Relaxed crystal structures

CuC2H6SeCl (P21/c), relaxed in HSE06+D3:
{"group": "P2_1/c", "cell": {"a": 6.96, "b": 6.733, "c": 10.989, "beta": 94.63}, "sites": [["Cu", "4e", -0.0039, 0.0541, 0.1208], ["C", "4e", 0.2316, 0.1213, 0.3955], ["C", "4e", 0.3836, 0.1259, 0.708], ["H", "4e", 0.1099, 0.1, 0.4501], ["H", "4e", 0.2799, 0.5201, 0.8622], ["H", "4e", 0.3544, 0.5033, 0.1501], ["H", "4e", 0.3464, 0.2009, 0.4475], ["H", "4e", 0.4462, 0.2453, 0.6577], ["H", "4e", 0.4758, 0.0867, 0.7891], ["Se", "4e", 0.1382, 0.2102, 0.761], ["Cl", "4e", 0.2375, 0.6374, 0.5321]]}

CH2 (Pnma), relaxed in HSE06+D3:
{"group": "Pnma", "cell": {"a": 7.085, "b": 2.538, "c": 4.848}, "sites": [["C", "4c", 0.0414, 0.25, 0.0608], ["H", "4c", 0.1945, 0.25, 0.0308], ["H", "4c", 0.0192, 0.25, 0.2844]]}

C12H10 (P21/c), relaxed in HSE06+D3:
{"group": "P2_1/a", "cell": {"a": 7.74, "b": 5.514, "c": 9.38, "beta": 93.72}, "sites": [["C", "4e", 0.0349, -0.0017, 0.0754], ["C", "4e", -0.0039, 0.182, 0.171], ["C", "4e", 0.1422, -0.1895, 0.1279], ["C", "4e", 0.0602, 0.1765, 0.3121], ["C", "4e", 0.2074, -0.1943, 0.2688], ["C", "4e", 0.166, -0.0119, 0.3623], ["H", "4e", 0.2154, -0.0166, 0.4728], ["H", "4e", -0.0865, 0.332, 0.1371], ["H", "4e", 0.1767, -0.336, 0.0589], ["H", "4e", 0.0257, 0.321, 0.383], ["H", "4e", 0.2916, -0.3419, 0.3043]]}

C14H24 (C2/m), relaxed in HSE06+D3:
{"group": "C2/m", "cell": {"a": 8.237, "b": 7.168, "c": 11.52, "beta": 87.77}, "sites": [["C", "4i", 0.017, 0, 0.0566], ["C", "4i", 0.1786, 0, 0.0999], ["C", "4i", 0.2085, 0, 0.213], ["C", "4i", 0.3702, 0, 0.2683], ["C", "4i", 0.5119, 0, 0.1795], ["C", "8j", 0.3789, 0.1732, 0.3456], ["H", "4i", -0.0837, 0, 0.1205], ["H", "4i", 0.2783, 0, 0.0355], ["H", "4i", 0.105, 0, 0.2746], ["H", "4i", 0.6265, 0, 0.2239], ["H", "8j", 0.5103, 0.1236, 0.1244], ["H", "8j", 0.4932, 0.1761, 0.3904], ["H", "8j", 0.2794, 0.1741, 0.4111], ["H", "8j", 0.3706, 0.3004, 0.2943]]}

C10H17 (P-1), relaxed in HSE06+D3:
{"group": "P-1", "cell": {"a": 6.918, "b": 7.806, "c": 8.898, "alpha": 77.72, "beta": 104.87, "gamma": 74.87}, "sites": [["C", "2i", 0.0771, -0.0601, 0.0678], ["C", "2i", 0.1101, -0.0371, 0.2273], ["C", "2i", 0.2536, -0.1614, 0.3644], ["C", "2i", 0.2755, -0.1449, 0.5312], ["C", "2i", 0.4952, -0.2458, 0.6568], ["C", "2i", 0.4986, -0.2352, 0.8257], ["C", "2i", 0.7066, -0.3511, 0.9602], ["C", "2i", 0.7026, -0.3366, 0.1268], ["C", "2i", 0.9064, -0.4553, 0.2646], ["C", "2i", 0.8995, -0.439, 0.4302], ["H", "2i", 0.1837, -0.1839, 0.0581], ["H", "2i", 0.0059, 0.0894, 0.2351], ["H", "2i", 0.3565, -0.2881, 0.3559], ["H", "2i", 0.1648, -0.2028, 0.5752], ["H", "2i", 0.2232, 0.0017, 0.5262], ["H", "2i", 0.6108, -0.1885, 0.6214], ["H", "2i", 0.5454, -0.3917, 0.6588], ["H", "2i", 0.3711, -0.2802, 0.8538], ["H", "2i", 0.461, -0.0899, 0.8251], ["H", "2i", 0.8356, -0.3081, 0.9339], ["H", "2i", 0.7436, -0.497, 0.9618], ["H", "2i", 0.5701, -0.3759, 0.1513], ["H", "2i", 0.6693, -0.1911, 0.125], ["H", "2i", 0.0387, -0.4159, 0.2409], ["H", "2i", 0.941, -0.6011, 0.2664], ["H", "2i", 0.764, -0.4736, 0.4528], ["H", "2i", 0.8696, -0.2935, 0.4279]]}

C6Cl6 (P21/c), relaxed in HSE06+D3:
{"group": "P2_1/n", "cell": {"a": 8.011, "b": 3.799, "c": 14.715, "beta": 87.78}, "sites": [["C", "4e", 0.1544, 0.1103, 0.0303], ["C", "4e", 0.0341, -0.0248, 0.092], ["C", "4e", -0.1204, -0.134, 0.0617], ["Cl", "4e", 0.3424, 0.2479, 0.0672], ["Cl", "4e", 0.0774, -0.0605, 0.2039], ["Cl", "4e", -0.2673, -0.2945, 0.1376]]}

C14H24 (P-1), relaxed in HSE06+D3:
{"group": "P-1", "cell": {"a": 6.802, "b": 8.636, "c": 6.524, "alpha": 76.52, "beta": 112.27, "gamma": 68.12}, "sites": [["C", "2i", -0.2579, 0.1278, 0.0397], ["C", "2i", -0.0476, -0.0065, 0.0816], ["C", "2i", 0.3671, -0.1121, 0.8026], ["C", "2i", 0.6409, -0.2682, 0.6552], ["C", "2i", 0.5062, -0.2905, 0.7893], ["C", "2i", 1.21, -0.5578, 0.3594], ["C", "2i", 0.9251, -0.4142, 0.5092], ["H", "2i", 0.0608, -0.136, 0.2476], ["H", "2i", 0.3643, -0.2567, 0.1268], ["H", "2i", 0.3782, -0.3332, 0.6983], ["H", "2i", 0.224, -0.002, 0.6174], ["H", "2i", 0.7641, -0.2218, 0.7465], ["H", "2i", 0.5067, -0.1564, 0.469], ["H", "2i", 0.639, -0.4024, -0.0242], ["H", "2i", 0.4993, -0.0673, 0.8756], ["H", "2i", 1.0768, -0.4446, 0.1738], ["H", "2i", 0.9529, -0.6313, 0.3947], ["H", "2i", 0.6676, -0.4878, 0.5455], ["H", "2i", 0.7916, -0.3001, 0.3245]]}

CH2 (P21/m), relaxed in HSE06+D3:
{"group": "P2_1/m", "cell": {"a": 4.815, "b": 2.538, "c": 4.06, "beta": 118.27}, "sites": [["C", "2e", 0.0924, 0.25, 0.0862], ["H", "2e", 0.1712, 0.25, 0.3872], ["H", "2e", 0.3083, 0.25, 0.0593]]}

C10H17 (P-1), relaxed in HSE06+D3:
{"group": "P-1", "cell": {"a": 7.835, "b": 7.288, "c": 8.538, "alpha": 66.81, "beta": 94.69, "gamma": 110.72}, "sites": [["C", "2i", 0.0209, -0.0684, 0.0719], ["C", "2i", 0.0832, -0.0213, 0.2195], ["C", "2i", 0.1362, -0.1508, 0.3589], ["C", "2i", 0.2174, -0.0929, 0.5044], ["C", "2i", 0.1939, -0.2792, 0.6751], ["C", "2i", 0.3049, -0.2088, 0.8087], ["C", "2i", 0.2912, -0.3881, 0.9811], ["C", "2i", 0.4097, -0.3122, 0.1089], ["C", "2i", 0.3938, -0.4886, 0.2836], ["C", "2i", 0.5104, -0.4123, 0.4119], ["H", "2i", 0.0094, -0.2242, 0.0781], ["H", "2i", 0.0917, 0.1336, 0.2132], ["H", "2i", 0.1294, -0.3047, 0.3639], ["H", "2i", 0.1662, 0.0224, 0.5168], ["H", "2i", 0.3649, -0.0079, 0.4727], ["H", "2i", 0.2354, -0.3993, 0.6586], ["H", "2i", 0.0491, -0.3577, 0.7194], ["H", "2i", 0.2633, -0.0885, 0.8247], ["H", "2i", 0.4489, -0.1281, 0.7614], ["H", "2i", 0.3292, -0.5111, 0.9655], ["H", "2i", 0.1485, -0.466, 0.0326], ["H", "2i", 0.3732, -0.1868, 0.1216], ["H", "2i", 0.5528, -0.2369, 0.0585], ["H", "2i", 0.4306, -0.6142, 0.2714], ["H", "2i", 0.2506, -0.5644, 0.3338], ["H", "2i", 0.475, -0.2843, 0.4211], ["H", "2i", 0.6544, -0.3397, 0.3642]]}

C10H17 (P-1), relaxed in r2SCAN+rVV10:
{"group": "P-1", "cell": {"a": 7.738, "b": 7.118, "c": 8.526, "alpha": 67.19, "beta": 94.03, "gamma": 110.58}, "sites": [["C", "2i", 0.0216, -0.0696, 0.0721], ["C", "2i", 0.0819, -0.0208, 0.2195], ["C", "2i", 0.1356, -0.1525, 0.3595], ["C", "2i", 0.216, -0.0915, 0.5047], ["C", "2i", 0.1946, -0.2817, 0.6755], ["C", "2i", 0.3057, -0.2068, 0.8085], ["C", "2i", 0.2921, -0.3897, 0.9811], ["C", "2i", 0.4103, -0.3098, 0.1088], ["C", "2i", 0.3944, -0.4903, 0.2835], ["C", "2i", 0.5102, -0.4102, 0.412], ["H", "2i", 0.0126, -0.2283, 0.0776], ["H", "2i", 0.0885, 0.1373, 0.2137], ["H", "2i", 0.1306, -0.3098, 0.3645], ["H", "2i", 0.1612, 0.0244, 0.5186], ["H", "2i", 0.3653, -0.0008, 0.472], ["H", "2i", 0.2396, -0.4026, 0.6577], ["H", "2i", 0.0479, -0.3654, 0.7215], ["H", "2i", 0.2613, -0.0847, 0.8249], ["H", "2i", 0.4519, -0.1223, 0.7605], ["H", "2i", 0.3327, -0.5148, 0.9652], ["H", "2i", 0.147, -0.4712, 0.0332], ["H", "2i", 0.3706, -0.1829, 0.1222], ["H", "2i", 0.5557, -0.2304, 0.0578], ["H", "2i", 0.4343, -0.6174, 0.2705], ["H", "2i", 0.2488, -0.5702, 0.3344], ["H", "2i", 0.4708, -0.2813, 0.4223], ["H", "2i", 0.6566, -0.3325, 0.3636]]}

C10H17 (P-1), relaxed in HSE06+D3:
{"group": "P-1", "cell": {"a": 7.816, "b": 7.761, "c": 8.812, "alpha": 69.57, "beta": 81.45, "gamma": 116.2}, "sites": [["C", "2i", -0.0577, -0.072, 0.084], ["C", "2i", -0.1254, -0.0176, 0.2112], ["C", "2i", -0.2282, -0.1564, 0.3808], ["C", "2i", -0.2811, -0.0959, 0.5155], ["C", "2i", -0.475, -0.2748, 0.6721], ["C", "2i", -0.5007, -0.2078, 0.8124], ["C", "2i", -0.6844, -0.3838, 0.9771], ["C", "2i", -0.7027, -0.3128, 0.1157], ["C", "2i", -0.8884, -0.4856, 0.2798], ["C", "2i", -0.9067, -0.4143, 0.418], ["H", "2i", -0.1017, -0.2401, 0.1286], ["H", "2i", -0.0841, 0.1499, 0.165], ["H", "2i", -0.2679, -0.3235, 0.4262], ["H", "2i", -0.2881, 0.0491, 0.4566], ["H", "2i", -0.1554, -0.0479, 0.5646], ["H", "2i", -0.4698, -0.4219, 0.7244], ["H", "2i", -0.6082, -0.3174, 0.6326], ["H", "2i", -0.5113, -0.064, 0.7611], ["H", "2i", -0.3622, -0.1568, 0.8445], ["H", "2i", -0.6761, -0.5292, 0.0283], ["H", "2i", -0.8239, -0.4329, 0.9465], ["H", "2i", -0.7084, -0.166, 0.063], ["H", "2i", -0.5641, -0.2658, 0.1477], ["H", "2i", -0.8843, -0.6335, 0.3325], ["H", "2i", -0.0268, -0.5315, 0.2475], ["H", "2i", -0.9097, -0.2659, 0.3644], ["H", "2i", -0.7684, -0.3689, 0.4504]]}

C10H17 (P-1), relaxed in HSE06+D3:
{"group": "P-1", "cell": {"a": 4.958, "b": 4.124, "c": 24.48, "alpha": 76.02, "beta": 102.3, "gamma": 67.08}, "sites": [["C", "2i", 0.001, -0.1041, 0.0259], ["C", "2i", -0.1562, 0.0527, 0.0634], ["C", "2i", -0.155, -0.1537, 0.115], ["C", "2i", -0.3157, 0.0018, 0.1545], ["C", "2i", -0.093, -0.1259, 0.2178], ["C", "2i", -0.2539, 0.0207, 0.2593], ["C", "2i", -0.0293, -0.102, 0.3219], ["C", "2i", -0.1862, 0.0424, 0.364], ["C", "2i", 0.0409, -0.0812, 0.4264], ["C", "2i", -0.114, 0.062, 0.4689], ["H", "2i", 0.1275, -0.4098, 0.0408], ["H", "2i", -0.2836, 0.3586, 0.0483], ["H", "2i", -0.0263, -0.4596, 0.1299], ["H", "2i", -0.4952, -0.0886, 0.157], ["H", "2i", -0.4382, 0.3098, 0.1348], ["H", "2i", 0.0845, -0.0329, 0.2155], ["H", "2i", 0.0332, -0.4345, 0.2368], ["H", "2i", -0.429, -0.076, 0.2621], ["H", "2i", -0.3831, 0.3292, 0.24], ["H", "2i", 0.1457, -0.0053, 0.3189], ["H", "2i", 0.1, -0.4105, 0.3411], ["H", "2i", -0.3606, -0.0551, 0.3673], ["H", "2i", -0.3158, 0.3508, 0.3449], ["H", "2i", 0.2153, 0.0163, 0.4231], ["H", "2i", 0.1707, -0.3896, 0.4454], ["H", "2i", -0.2881, -0.0357, 0.4722], ["H", "2i", -0.2438, 0.3704, 0.4499]]}

C10H17 (P-1), relaxed in HSE06+D3:
{"group": "P-1", "cell": {"a": 5.173, "b": 4.108, "c": 24.595, "alpha": 76.69, "beta": 118.64, "gamma": 113.97}, "sites": [["C", "2i", 0.01, -0.1002, 0.0263], ["C", "2i", -0.1339, -0.0934, 0.0634], ["C", "2i", -0.1167, -0.2923, 0.1156], ["C", "2i", -0.2719, -0.2928, 0.1532], ["C", "2i", -0.0463, -0.2061, 0.2207], ["C", "2i", -0.212, -0.2171, 0.2583], ["C", "2i", 0.0081, -0.1227, 0.3253], ["C", "2i", -0.1596, -0.1331, 0.3625], ["C", "2i", 0.0592, -0.0376, 0.4295], ["C", "2i", -0.1093, -0.0478, 0.4665], ["H", "2i", 0.1405, -0.2806, 0.0419], ["H", "2i", -0.2669, 0.0851, 0.047], ["H", "2i", 0.0173, -0.4699, 0.132], ["H", "2i", -0.4509, -0.5565, 0.1521], ["H", "2i", -0.3973, -0.1039, 0.1321], ["H", "2i", 0.1309, 0.0585, 0.2225], ["H", "2i", 0.0822, -0.3924, 0.2418], ["H", "2i", -0.3866, -0.4837, 0.2568], ["H", "2i", -0.3454, -0.0357, 0.2362], ["H", "2i", 0.1827, 0.1439, 0.3267], ["H", "2i", 0.1411, -0.3043, 0.3475], ["H", "2i", -0.334, -0.3998, 0.3611], ["H", "2i", -0.2931, 0.048, 0.3401], ["H", "2i", 0.2336, 0.2291, 0.4309], ["H", "2i", 0.1926, -0.2188, 0.4519], ["H", "2i", -0.2837, -0.3145, 0.4651], ["H", "2i", -0.2427, 0.1333, 0.444]]}

C10H17 (P-1), relaxed in HSE06+D3:
{"group": "P-1", "cell": {"a": 7.651, "b": 7.695, "c": 8.855, "alpha": 108.28, "beta": 99.95, "gamma": 115.18}, "sites": [["C", "2i", 0.0007, 0.2325, 0.3396], ["C", "2i", -0.0011, 0.7547, 0.828], ["C", "2i", 0.2006, 0.8529, 0.1284], ["C", "2i", 0.217, 0.3729, 0.4739], ["C", "2i", 0.2105, 0.8781, 0.9662], ["C", "2i", 0.2308, 0.3989, 0.6501], ["C", "2i", 0.393, 0.4316, 0.7662], ["C", "2i", 0.3958, 0.9467, 0.4307], ["C", "2i", 0.4153, 0.4771, 0.9409], ["C", "2i", 0.4099, 0.9703, 0.2686], ["H", "2i", 0.0635, 0.9327, 0.6783], ["H", "2i", 0.0732, 0.4134, 0.196], ["H", "2i", 0.1041, 0.4024, 0.6881], ["H", "2i", 0.1004, 0.9064, 0.1751], ["H", "2i", 0.1013, 0.1916, 0.1258], ["H", "2i", 0.1017, 0.7165, 0.6156], ["H", "2i", 0.1251, 0.6829, 0.0985], ["H", "2i", 0.2798, 0.5318, 0.4763], ["H", "2i", 0.2842, 0.0472, 0.9939], ["H", "2i", 0.2871, 0.4763, 0.9785], ["H", "2i", 0.303, 1.0104, 0.4794], ["H", "2i", 0.3102, 0.8238, 0.9198], ["H", "2i", 0.3189, 0.317, 0.4352], ["H", "2i", 0.3106, 0.7768, 0.4001], ["H", "2i", 0.4879, 0.1393, 0.2958], ["H", "2i", 0.4794, 0.5706, 0.2708], ["H", "2i", 0.4925, 0.088, 0.7769]]}
